Relaxed structures: Al0.3125Ga0.6875As/GaAs0.8125P0.1875 on GaAs(001)

Each layer is strained to the substrate's lattice, and an alloy is one quasirandom cell.

A superlattice of the two layers (Al9As44Ga39P4), relaxed in r2SCAN:
96
Lattice="7.9917 0 0 0 7.9917 0 0 0 33.6945" pbc="T T T"
Ga 3.994 4.039 0.696
Al 7.99 4.002 0.711
Al 3.995 7.943 0.696
Al 7.991 7.987 0.716
As 1.999 4.005 2.117
As 5.99 4.002 2.118
As 2.003 7.982 2.115
As 5.987 7.985 2.116
Ga 2.007 1.998 3.527
Al 5.984 1.996 3.523
Ga 1.998 5.994 3.542
Ga 5.993 5.993 3.54
As 3.998 1.998 4.947
As 7.989 1.999 4.931
As 3.997 5.994 4.951
As 7.991 5.993 4.951
Ga 0.002 0.003 6.357
Ga 3.994 0 6.361
Ga 0.002 3.993 6.357
Ga 3.994 3.996 6.361
As 1.998 0.004 7.774
As 5.994 0.001 7.77
As 1.997 3.993 7.772
As 5.995 3.994 7.769
Al 1.997 2 9.186
Ga 5.993 1.999 9.184
Ga 1.998 5.992 9.178
Ga 5.994 5.992 9.181
As 0.002 1.997 10.599
As 3.994 1.995 10.599
As 0.002 5.995 10.598
As 3.995 5.997 10.599
Al 3.999 0.001 12.017
Al 7.99 -0.001 12.01
Ga 3.997 3.997 12.011
Al 7.989 3.997 12.005
As 1.997 0.002 13.422
As 5.997 0.002 13.425
As 1.994 3.994 13.422
As 5.998 3.993 13.425
Ga 1.995 1.999 14.847
Al 5.999 1.997 14.842
Ga 1.999 5.993 14.836
Ga 5.994 5.992 14.838
As 3.999 1.998 16.248
As 0.001 5.993 16.246
As 3.995 5.994 16.248
As 7.99 2 16.266
Ga 3.994 0 17.66
Ga 0.002 4.008 17.672
Ga 3.994 3.995 17.66
Ga 0.002 7.981 17.67
As 2.004 4.007 19.078
As 5.989 4.006 19.076
As 2.003 7.981 19.078
As 5.989 7.982 19.075
Ga 1.996 1.998 20.468
Ga 5.996 1.998 20.467
Ga 2.04 5.994 20.509
Ga 5.952 5.994 20.506
As 0 1.998 21.884
As 3.996 1.998 21.863
As 0 5.994 21.883
P 3.996 5.994 21.863
Ga 3.996 4.042 23.224
Ga 3.996 7.946 23.224
Ga 0 3.998 23.294
Ga 0 7.989 23.294
As 2.024 4.003 24.669
As 5.968 4.003 24.669
As 2.024 7.985 24.669
As 5.968 7.985 24.669
Ga 2.055 1.998 26.076
Ga 5.936 1.998 26.076
Ga 2.049 5.994 26.085
Ga 5.943 5.994 26.085
As 0 1.998 27.439
P 3.996 1.998 27.444
As 0 5.994 27.437
P 3.996 5.994 27.444
Ga 3.996 0.001 28.763
Ga 0 4.004 28.843
Ga 3.996 3.996 28.763
Ga 0 7.985 28.844
As 2.022 4.005 30.211
As 5.969 4.005 30.212
As 2.024 7.984 30.213
As 5.968 7.984 30.213
Ga 2.011 2 31.602
Ga 5.98 2 31.602
Ga 2.057 5.993 31.641
Ga 5.935 5.993 31.643
As 0 1.998 33.004
As 3.995 1.995 33.028
As 0.001 5.995 32.999
P 3.995 5.993 33.025
